Relaxed point defects in Pb5Zr4TiO15 (Cm)

Each is one defect in a periodic cell, named by the atoms that it adds and removes. Nearby atoms may have rearranged, and its site needn't be the most stable one. Unless it was free, the lattice is the bulk crystal's, which may come from another functional.

Lu in place of one Zr atom (LuO75Pb25Ti5Zr19, charge -1), loosely relaxed in r2SCAN:
125
Lattice="-2.9797 -8.7986 -0.0044 -8.939 2.9329 -0.0131 -2.6842 -2.9329 -20.5685" pbc="T T T"
Pb -11.585 -5.929 -20.471
Pb -8.613 -3.022 -20.497
O -6.194 -8.894 -20.323
O -12.29 -8.711 -20.32
O -9.208 -5.763 -20.297
O -6.213 -3.035 -20.292
O -12.245 -2.918 -20.33
Zr -11.993 -8.806 -18.303
Zr -6.036 -8.794 -18.306
Zr -8.981 -5.888 -18.262
Zr -6.008 -2.954 -18.266
Zr -12.007 -2.91 -18.314
O -10.732 -7.196 -18.241
O -7.705 -1.548 -18.215
O -7.664 -10.225 -18.071
O -7.688 -7.425 -18.14
O -10.679 -4.449 -18.147
O -7.717 -4.302 -18.11
O -10.701 -1.363 -18.143
O -13.64 -7.383 -18.04
O -4.675 -7.304 -18.044
O -4.712 -4.484 -18.019
Pb -11.775 -5.788 -16.476
Pb -8.742 -2.916 -16.407
Pb -2.76 -2.899 -16.378
Pb -8.685 -8.867 -16.32
Pb -5.689 -5.927 -16.283
O -9.331 -5.858 -16.152
O -6.325 -8.794 -16.119
O -12.218 -2.991 -16.126
O -6.362 -2.825 -16.127
O -9.24 -0.066 -16.141
Zr -6.072 -8.809 -14.092
Zr -9.086 -5.861 -14.139
Zr -12.022 -2.934 -14.096
Zr -6.097 -2.94 -14.107
Zr -9.059 0.004 -14.11
O -4.766 -10.343 -13.988
O -7.759 -7.391 -13.978
O -4.797 -7.236 -14.001
O -4.787 -4.483 -14.034
O -7.78 -4.303 -14
O -4.809 -1.363 -13.985
O -10.705 -7.279 -13.897
O -10.724 -4.47 -13.895
O -7.729 -1.512 -13.853
O -10.705 -1.409 -13.913
Pb -8.821 -8.774 -12.242
Pb -5.83 -5.854 -12.207
Pb -8.788 -2.946 -12.182
Pb -11.73 -5.886 -12.146
Pb -2.79 -2.931 -12.129
O -6.396 -8.758 -11.957
O -9.313 -5.866 -11.933
O -3.469 -5.837 -11.949
O -6.355 -3.037 -11.943
O -9.381 0.053 -11.948
Ti -6.043 -8.756 -10.109
O -10.807 -7.301 -10.057
Ti -8.963 -5.911 -10.091
Ti -3.076 -5.817 -10.104
O -10.888 -4.362 -10.054
Ti -6.003 -2.978 -10.099
O -7.84 -1.467 -10.079
O -10.884 -1.447 -10.094
Ti -8.937 0.005 -10.116
O -7.832 -7.341 -9.991
O -4.894 -7.329 -9.986
O -7.853 -4.416 -9.981
O -4.863 -4.413 -9.968
O -4.884 -1.51 -10.024
O -1.935 -1.419 -10.041
Pb -11.851 -5.791 -8.431
Pb -8.838 -2.972 -8.385
Pb -2.875 -2.839 -8.387
Pb -5.851 -5.904 -8.276
Pb -5.861 -0.113 -8.34
O -9.448 -0.002 -8.276
O -6.47 -8.838 -8.159
O -9.468 -5.814 -8.165
O -3.442 -5.894 -8.138
O -6.459 -2.876 -8.148
Zr -6.234 -8.805 -6.073
Zr -3.235 -5.892 -6.081
Zr -9.192 -5.825 -6.122
O -7.939 -4.221 -6.056
Zr -6.196 -2.955 -6.083
Lu -9.218 0.023 -6.143
O -7.877 -7.36 -5.984
O -4.96 -7.222 -6.038
O -4.884 -4.488 -5.985
O -2.006 -1.563 -5.959
O -4.961 -1.33 -6.001
O -10.905 -4.532 -5.943
O -10.698 -7.285 -5.769
O -10.804 -1.519 -5.807
O -7.734 -1.492 -5.761
Pb -6.2 0.045 -4.421
Pb -5.939 -5.924 -4.205
Pb -2.867 -2.955 -4.153
Pb -8.939 -2.833 -4.25
Pb -11.81 -5.907 -4.117
O -3.441 0.088 -3.964
O -3.584 -5.927 -3.937
O -9.372 -5.781 -3.922
O -6.446 -3.087 -3.941
O -9.484 0.037 -3.885
Zr -3.323 0.005 -1.963
Zr -9.215 -5.876 -1.892
Zr -3.284 -5.869 -1.901
Zr -6.272 -2.943 -1.933
Zr -9.221 -0.023 -1.88
O -10.925 -4.492 -1.816
O -2.027 -4.284 -1.815
O -7.932 -1.581 -1.806
O -1.981 -1.522 -1.752
O -7.929 1.557 -1.779
O -4.99 -7.243 -1.733
O -4.935 -4.468 -1.658
O -4.912 -1.439 -1.697
O -7.893 -7.386 -1.615
O -7.851 -4.391 -1.58
Pb -6.031 -5.883 -0.066
Pb -3.072 -2.853 -0.105
Pb -3.029 -8.764 -0.046

Lu in place of one Zr atom (LuO75Pb25Ti5Zr19, charge +1), loosely relaxed in r2SCAN:
125
Lattice="-2.9797 -8.7986 -0.0044 -8.939 2.9329 -0.0131 -2.6842 -2.9329 -20.5685" pbc="T T T"
Pb -5.681 -6.026 -20.555
O -12.329 -8.997 -20.459
Pb -8.747 -8.943 -20.544
Pb -11.59 -5.783 -20.508
O -6.254 -8.812 -20.342
O -9.2 -5.714 -20.314
O -12.135 -3.046 -20.342
O -6.314 -2.676 -20.243
Lu -12.263 -8.812 -18.333
Zr -6.104 -8.827 -18.312
O -10.085 -8.696 -18.342
O -10.599 -7.281 -18.298
Zr -8.935 -5.712 -18.258
Zr -12.013 -3.017 -18.29
O -4.818 -7.24 -18.222
O -10.833 -4.704 -18.198
O -4.678 -4.493 -18.161
O -7.818 -4.009 -18.206
Zr -5.942 -3.042 -18.226
O -7.81 -10.117 -18.108
O -7.64 -7.242 -18.062
O -13.743 -7.365 -17.985
O -10.668 -1.596 -17.942
Pb -8.786 -8.8 -16.318
Pb -5.828 -6.17 -16.309
Pb -11.722 -5.755 -16.21
Pb -2.679 -2.997 -16.177
O -6.432 -2.663 -16.183
O -6.261 -8.609 -16.1
O -9.302 -5.793 -16.131
O -12.324 -3.237 -16.13
O -9.21 -0.142 -16.077
Pb -8.82 -2.891 -15.933
Zr -6.095 -8.842 -14.067
Zr -9.042 -5.884 -14.078
O -7.794 -4.261 -14.079
Zr -12.088 -2.957 -14.096
Zr -6.063 -2.936 -14.109
O -10.751 -1.428 -14.059
Zr -9.024 0.029 -14.064
O -4.791 -10.399 -14.047
O -10.758 -4.5 -14.009
O -4.768 -4.466 -14.024
O -4.788 -1.375 -13.978
O -10.69 -7.258 -13.928
O -4.792 -7.287 -13.866
O -7.793 -1.581 -13.925
O -7.681 -7.344 -13.835
Pb -8.752 -8.801 -12.094
Pb -5.813 -5.938 -12.12
Pb -11.73 -5.813 -12.108
Pb -2.822 -3.009 -12.122
Pb -8.745 -2.898 -12.068
O -6.356 -2.954 -11.959
O -6.362 -8.894 -11.918
O -3.388 -5.854 -11.934
O -9.354 -5.776 -11.942
O -9.414 -0.046 -11.941
Ti -5.981 -8.874 -10.074
O -10.855 -7.337 -10.058
O -7.88 -7.321 -10.067
Ti -3.027 -5.874 -10.071
Ti -8.969 -5.836 -10.09
Ti -5.977 -2.965 -10.087
Ti -8.999 0.012 -10.09
O -4.898 -7.364 -10.045
O -10.848 -4.418 -10.017
O -7.831 -4.394 -10.002
O -4.859 -4.407 -10.003
O -10.842 -1.5 -10.001
O -7.871 -1.461 -10.049
O -4.87 -1.479 -10.014
O -1.857 -1.495 -9.965
Pb -5.856 -0.006 -8.35
Pb -11.805 -5.878 -8.34
Pb -5.874 -5.943 -8.338
Pb -8.828 -2.873 -8.318
O -6.458 -8.764 -8.155
O -9.419 -5.909 -8.164
O -3.491 -5.915 -8.158
Pb -2.865 -2.995 -8.246
O -6.444 -2.898 -8.162
O -9.392 -0.048 -8.153
Zr -6.193 -8.818 -6.088
Zr -9.174 -5.876 -6.105
Zr -3.215 -5.931 -6.102
Zr -6.201 -2.921 -6.111
Zr -9.17 -0.003 -6.087
O -4.941 -7.222 -5.998
O -10.822 -4.49 -5.998
O -7.837 -4.357 -5.956
O -1.968 -4.322 -6.048
O -7.916 -1.596 -5.968
O -1.941 -1.591 -6.036
O -4.906 -1.375 -5.981
O -7.854 -7.413 -5.905
O -10.823 -7.3 -5.93
O -4.864 -4.44 -5.944
Pb -3.016 -3.018 -4.295
Pb -5.939 -5.82 -4.246
Pb -8.865 -2.966 -4.185
Pb -5.905 0.063 -4.162
Pb -11.807 -5.891 -4.071
O -9.447 -5.856 -3.976
O -3.495 -5.848 -3.986
O -6.479 -2.959 -3.955
O -9.55 -0.084 -3.993
O -3.472 -0.086 -3.95
Zr -9.274 -0.064 -1.966
O -8.023 1.545 -1.979
O -7.953 -7.466 -1.901
Zr -9.209 -5.867 -1.892
Zr -3.317 -5.891 -1.934
O -10.96 -4.539 -1.892
Zr -6.236 -2.982 -1.904
Zr -3.291 -0.045 -1.923
O -4.912 -7.338 -1.782
O -4.916 -4.479 -1.835
O -7.922 -1.556 -1.811
O -7.896 -4.346 -1.713
O -1.999 -4.343 -1.734
O -4.919 -1.421 -1.69
O -1.931 -1.525 -1.615
Pb -0.135 -0.076 -0.22
Pb -6.017 -0.074 -0.054

Lu in place of one Zr atom (LuO75Pb25Ti5Zr19, charge +3), loosely relaxed in r2SCAN:
125
Lattice="-2.9797 -8.7986 -0.0044 -8.939 2.9329 -0.0131 -2.6842 -2.9329 -20.5685" pbc="T T T"
Pb -11.579 -0.014 -20.541
O -12.211 -8.785 -20.37
O -6.226 -8.724 -20.362
O -12.236 -2.949 -20.363
O -9.161 -5.787 -20.324
O -6.24 -3.012 -20.338
Zr -11.957 -8.757 -18.308
Zr -6.05 -8.774 -18.343
O -10.668 -7.205 -18.255
Zr -8.995 -5.848 -18.289
Zr -11.983 -2.93 -18.335
Zr -6.016 -2.919 -18.314
O -10.717 -1.348 -18.255
O -7.683 -10.18 -18.169
O -13.691 -7.402 -18.223
O -7.7 -1.56 -18.214
O -7.689 -7.383 -18.122
O -4.744 -7.213 -18.135
O -10.617 -4.423 -18.061
O -7.624 -4.351 -17.957
O -4.652 -4.412 -18.031
Pb -2.841 -2.925 -16.588
Pb -5.783 -5.86 -16.47
Pb -8.776 -8.789 -16.449
Pb -11.709 -5.756 -16.418
Pb -8.686 -2.843 -16.436
O -12.231 -2.995 -16.16
O -9.27 -0.016 -16.242
O -6.368 -8.8 -16.131
O -6.234 -2.729 -16.08
O -9.339 -6.036 -16.047
Zr -12.088 -2.997 -14.161
Zr -6.092 -8.757 -14.146
Zr -8.996 -5.644 -14.076
O -10.922 -4.763 -14.081
O -7.81 -4.099 -14.113
Zr -5.989 -2.953 -14.067
Lu -9.333 -0.01 -14.122
O -4.87 -7.183 -13.973
O -4.754 -10.176 -13.856
O -4.698 -4.447 -13.895
O -10.74 -1.545 -13.85
O -7.57 -1.329 -13.793
O -7.807 -7.308 -13.683
O -4.758 -1.335 -13.627
O -10.113 -8.77 -13.502
Pb -5.8 -5.924 -12.071
Pb -8.438 -8.703 -12.007
O -9.532 -5.824 -12.014
Pb -11.943 -5.697 -12.039
O -6.477 -2.993 -11.958
Pb -2.876 -3.002 -12.043
O -6.237 -8.646 -11.865
O -3.4 -6.107 -11.904
Pb -8.859 -2.693 -11.92
O -9.461 -0.066 -11.865
O -8.087 -7.377 -10.265
O -5.017 -1.341 -10.287
Ti -9.145 -5.733 -10.148
O -7.929 -4.393 -10.055
O -4.906 -4.334 -10.053
Ti -6.08 -2.941 -10.142
Ti -9.045 0.057 -10.075
Ti -5.903 -8.822 -9.991
O -10.896 -7.329 -9.998
Ti -3.053 -5.959 -10.035
O -10.819 -4.463 -9.964
O -10.921 -1.541 -10.043
O -7.919 -1.471 -10.036
O -1.879 -1.5 -9.953
O -4.805 -7.355 -9.882
Pb -5.972 0.121 -8.395
O -6.568 -8.784 -8.193
O -9.376 -5.982 -8.186
Pb -11.806 -5.934 -8.172
Pb -5.85 -5.788 -8.189
Pb -2.907 -3.123 -8.229
O -6.425 -2.891 -8.183
Pb -8.817 -2.826 -8.214
O -3.479 -5.767 -8.13
O -9.471 -0.086 -8.133
Zr -6.22 -8.816 -6.122
O -4.933 -7.235 -6.06
Zr -9.145 -5.862 -6.11
Zr -3.22 -5.876 -6.053
Zr -6.178 -2.916 -6.096
Zr -9.187 -0.001 -6.074
O -7.866 -7.404 -5.971
O -10.87 -7.24 -6.036
O -10.87 -4.502 -6.039
O -4.934 -4.504 -6.043
O -7.877 -4.304 -6.02
O -1.962 -4.29 -5.984
O -7.893 -1.567 -6.015
O -1.884 -1.503 -5.94
O -4.872 -1.393 -5.88
Pb -11.86 -5.885 -4.218
Pb -5.939 -5.946 -4.197
Pb -8.86 -2.907 -4.18
Pb -2.902 -2.891 -4.095
Pb -5.866 0.006 -4.139
O -9.457 -5.861 -3.99
O -3.539 -5.914 -3.978
O -6.511 -2.933 -3.978
O -9.438 -0.031 -3.974
O -3.467 0.103 -3.968
Zr -9.233 -5.854 -1.939
Zr -3.265 -5.881 -1.923
Zr -6.239 -2.902 -1.934
O -1.975 -1.56 -1.864
O -4.969 -1.325 -1.881
Zr -9.213 -0.009 -1.914
Zr -3.247 0.008 -1.909
O -4.976 -7.199 -1.777
O -10.881 -4.463 -1.797
O -4.92 -4.427 -1.772
O -2.001 -4.294 -1.841
O -7.949 -1.58 -1.803
O -7.897 1.524 -1.769
O -7.901 -7.379 -1.743
O -7.879 -4.342 -1.725
Pb -6.011 -5.799 -0.098
Pb -3.027 -2.986 -0.095
Pb -5.968 0.072 -0.055
Pb -8.912 -2.994 -0.016

Lu in place of one Zr atom (LuO75Pb25Ti5Zr19, charge +2, atomic moments summing to 0.9 μB), loosely relaxed in r2SCAN:
125
Lattice="-2.9797 -8.7986 -0.0044 -8.939 2.9329 -0.0131 -2.6842 -2.9329 -20.5685" pbc="T T T"
Pb -5.684 -6.012 -20.548
Pb -11.604 -5.743 -20.546
O -12.291 -9.047 -20.445
O -6.292 -8.799 -20.339
O -9.221 -5.765 -20.296
O -12.121 -3.057 -20.34
O -6.317 -2.654 -20.245
O -10.04 -8.616 -18.395
Lu -12.293 -8.827 -18.326
Zr -6.111 -8.812 -18.304
O -10.578 -7.311 -18.333
Zr -8.907 -5.675 -18.253
Zr -12.008 -3.032 -18.288
O -4.807 -7.25 -18.208
O -10.817 -4.706 -18.174
O -4.662 -4.482 -18.168
O -7.8 -3.987 -18.208
Zr -5.927 -3.025 -18.231
O -7.822 -10.089 -18.112
O -7.615 -7.2 -18.058
O -13.765 -7.388 -18.03
O -10.655 -1.611 -17.943
Pb -5.825 -6.156 -16.314
Pb -8.686 -8.811 -16.229
O -6.42 -2.66 -16.189
O -6.294 -8.634 -16.094
O -9.318 -5.859 -16.143
Pb -11.729 -5.694 -16.144
O -12.318 -3.218 -16.128
Pb -2.683 -2.998 -16.139
O -9.167 -0.147 -16.1
Pb -8.828 -2.845 -15.918
O -4.781 -10.394 -14.07
Zr -9.038 -5.878 -14.08
O -7.778 -4.273 -14.098
Zr -12.082 -2.944 -14.084
Zr -6.068 -2.942 -14.111
O -10.737 -1.429 -14.079
Zr -9.02 0.035 -14.069
Zr -6.075 -8.834 -14.041
O -10.767 -4.511 -14.048
O -4.752 -4.45 -14.032
O -4.806 -1.351 -14.033
O -7.694 -7.357 -13.867
O -10.68 -7.269 -13.906
O -4.794 -7.273 -13.877
O -7.789 -1.576 -13.927
Pb -8.764 -8.802 -12.091
Pb -5.807 -5.92 -12.099
Pb -11.714 -5.818 -12.087
Pb -2.813 -3.005 -12.089
Pb -8.741 -2.888 -12.06
O -6.353 -2.951 -11.964
O -6.37 -8.903 -11.928
O -3.382 -5.851 -11.936
O -9.35 -5.766 -11.949
O -9.416 -0.044 -11.947
Ti -5.984 -8.871 -10.076
O -4.899 -7.365 -10.053
O -10.849 -7.335 -10.074
O -7.873 -7.322 -10.077
Ti -3.022 -5.873 -10.067
Ti -8.959 -5.838 -10.093
Ti -5.973 -2.968 -10.088
O -7.869 -1.46 -10.056
Ti -8.994 0.016 -10.091
O -10.841 -4.414 -10.014
O -7.82 -4.396 -10.008
O -4.849 -4.406 -10.014
O -10.84 -1.494 -10.007
O -4.865 -1.482 -10.016
O -1.86 -1.495 -9.981
Pb -5.855 -0.017 -8.355
Pb -11.799 -5.871 -8.338
Pb -5.871 -5.949 -8.332
Pb -8.822 -2.878 -8.322
O -6.455 -8.767 -8.16
O -9.411 -5.915 -8.167
O -3.489 -5.914 -8.16
Pb -2.865 -2.99 -8.244
O -6.437 -2.901 -8.163
O -9.388 -0.041 -8.158
Zr -6.192 -8.82 -6.091
Zr -9.173 -5.879 -6.108
Zr -3.213 -5.93 -6.1
Zr -6.195 -2.927 -6.111
Zr -9.17 -0.013 -6.092
O -4.938 -7.224 -6.007
O -10.825 -4.498 -6.014
O -7.831 -4.367 -5.955
O -1.963 -4.324 -6.042
O -7.908 -1.601 -5.964
O -1.931 -1.585 -6.026
O -4.898 -1.383 -5.986
O -7.851 -7.415 -5.89
O -10.818 -7.31 -5.919
O -4.864 -4.449 -5.938
Pb -5.958 -5.818 -4.264
Pb -3.018 -3.007 -4.307
Pb -8.863 -2.976 -4.194
Pb -5.919 0.064 -4.179
Pb -11.81 -5.911 -4.09
O -3.487 -5.875 -3.981
O -9.459 -5.846 -3.975
O -9.543 -0.081 -3.993
O -6.475 -2.968 -3.945
O -3.457 -0.098 -3.949
Zr -9.275 -0.056 -1.969
O -8.019 1.539 -1.97
O -7.96 -7.478 -1.919
Zr -9.211 -5.872 -1.896
Zr -3.299 -5.893 -1.95
Zr -6.246 -2.987 -1.896
Zr -3.306 -0.062 -1.93
O -10.952 -4.534 -1.835
O -4.943 -4.513 -1.808
O -7.929 -1.566 -1.806
O -4.936 -7.322 -1.741
O -7.899 -4.359 -1.71
O -2.005 -4.343 -1.724
O -4.905 -1.446 -1.67
O -1.927 -1.523 -1.617
Pb -0.127 -0.095 -0.212
Pb -6.02 -0.032 -0.068
Pb -5.994 -6.038 -0.037

Lu in place of one Zr atom (LuO75Pb25Ti5Zr19, atomic moments summing to 0.9 μB), loosely relaxed in r2SCAN:
125
Lattice="-2.9797 -8.7986 -0.0044 -8.939 2.9329 -0.0131 -2.6842 -2.9329 -20.5685" pbc="T T T"
Pb -8.629 -8.782 -20.512
Pb -11.611 -5.945 -20.492
Pb -8.614 -3.074 -20.454
O -12.293 -8.665 -20.363
O -12.233 -2.977 -20.363
O -6.176 -8.929 -20.317
O -9.287 -5.794 -20.328
O -6.195 -2.897 -20.324
Zr -12.003 -8.819 -18.327
Zr -6.039 -8.808 -18.278
O -7.745 -7.465 -18.307
Zr -8.989 -5.84 -18.265
O -7.716 -4.291 -18.333
Zr -6.012 -2.976 -18.277
Zr -12.002 -2.893 -18.346
O -10.745 -1.318 -18.309
O -10.756 -7.194 -18.249
O -7.662 -1.511 -18.18
O -7.656 -10.233 -18.07
O -10.7 -4.472 -18.145
O -4.753 -4.545 -18.123
O -4.627 -7.356 -17.984
O -13.583 -7.323 -17.921
Pb -11.896 -5.803 -16.6
Pb -8.729 -8.817 -16.421
Pb -5.654 -5.878 -16.256
Pb -2.702 -2.952 -16.257
Pb -8.73 -2.719 -16.255
O -9.158 -5.974 -16.177
O -9.279 -0.263 -16.22
O -6.41 -8.649 -16.13
O -6.345 -2.964 -16.147
O -12.194 -2.899 -16.137
O -4.867 -10.382 -14.154
Zr -9.067 -5.886 -14.174
Zr -6.097 -8.805 -14.11
Zr -12.01 -2.981 -14.087
Zr -6.071 -2.924 -14.109
Lu -9.052 0.008 -14.077
O -4.779 -7.248 -14.032
O -4.775 -4.495 -14.013
O -7.839 -1.765 -14.037
O -4.86 -1.304 -14.026
O -10.608 -4.432 -13.906
O -10.781 -1.42 -13.869
O -10.553 -7.288 -13.775
O -7.668 -7.333 -13.773
O -7.641 -4.446 -13.815
Pb -5.911 -5.854 -12.298
Pb -8.756 -8.723 -12.158
Pb -8.76 -3.051 -12.219
Pb -2.806 -2.99 -12.156
Pb -11.654 -5.935 -12.09
O -6.323 -8.871 -11.933
O -9.311 -5.797 -11.879
O -3.432 -5.848 -11.936
O -6.319 -2.925 -11.931
O -9.425 0.104 -11.882
Ti -5.995 -8.794 -10.081
Ti -8.933 -5.859 -10.064
Ti -3.071 -5.85 -10.112
Ti -5.995 -2.944 -10.088
Ti -8.992 0.013 -10.085
O -4.859 -7.35 -9.965
O -10.85 -7.296 -10.027
O -7.829 -7.334 -10.024
O -10.866 -4.372 -10.032
O -7.814 -4.381 -9.987
O -4.859 -1.482 -9.962
O -10.878 -1.45 -10.033
O -7.864 -1.44 -10.034
O -4.853 -4.38 -9.939
O -1.875 -1.433 -9.902
Pb -11.856 -5.813 -8.392
Pb -8.853 -2.886 -8.367
Pb -5.838 -5.877 -8.312
Pb -2.9 -2.925 -8.34
Pb -5.848 -0.059 -8.316
O -9.437 -5.821 -8.152
O -6.462 -8.775 -8.129
O -3.449 -5.896 -8.122
O -6.479 -2.863 -8.14
O -9.423 -0.05 -8.139
Zr -6.201 -8.818 -6.082
Zr -3.224 -5.871 -6.073
Zr -9.204 -5.839 -6.116
Zr -6.208 -2.913 -6.096
Zr -9.196 0.02 -6.095
O -4.928 -4.481 -6.023
O -1.93 -1.557 -5.974
O -4.956 -1.324 -6.018
O -7.864 -7.36 -5.929
O -10.835 -7.271 -5.937
O -4.926 -7.237 -5.95
O -10.848 -4.461 -5.862
O -7.892 -4.302 -5.944
O -7.896 -1.541 -5.897
O -10.853 -1.404 -5.902
Pb -5.976 -5.853 -4.265
Pb -8.899 -2.897 -4.205
Pb -5.953 0.109 -4.224
Pb -11.838 -5.895 -4.092
Pb -2.909 -2.976 -4.108
O -3.587 -5.771 -3.952
O -6.441 -2.994 -3.952
O -9.479 0.029 -3.95
O -3.545 -0.012 -3.956
O -9.445 -5.949 -3.946
Zr -9.226 -5.896 -1.894
Zr -3.298 -5.881 -1.926
O -10.946 -4.502 -1.925
O -2.043 -4.27 -1.861
Zr -6.279 -2.95 -1.915
Zr -9.231 -0.038 -1.893
Zr -3.301 0.035 -1.921
O -7.984 -7.472 -1.782
O -4.987 -7.215 -1.799
O -7.925 -1.564 -1.847
O -1.984 -1.522 -1.768
O -7.984 1.566 -1.786
O -7.899 -4.37 -1.718
O -4.911 -4.434 -1.596
O -4.886 -1.474 -1.629
Pb -3.118 -2.882 -0.141
Pb -0.067 -0.022 -0.05
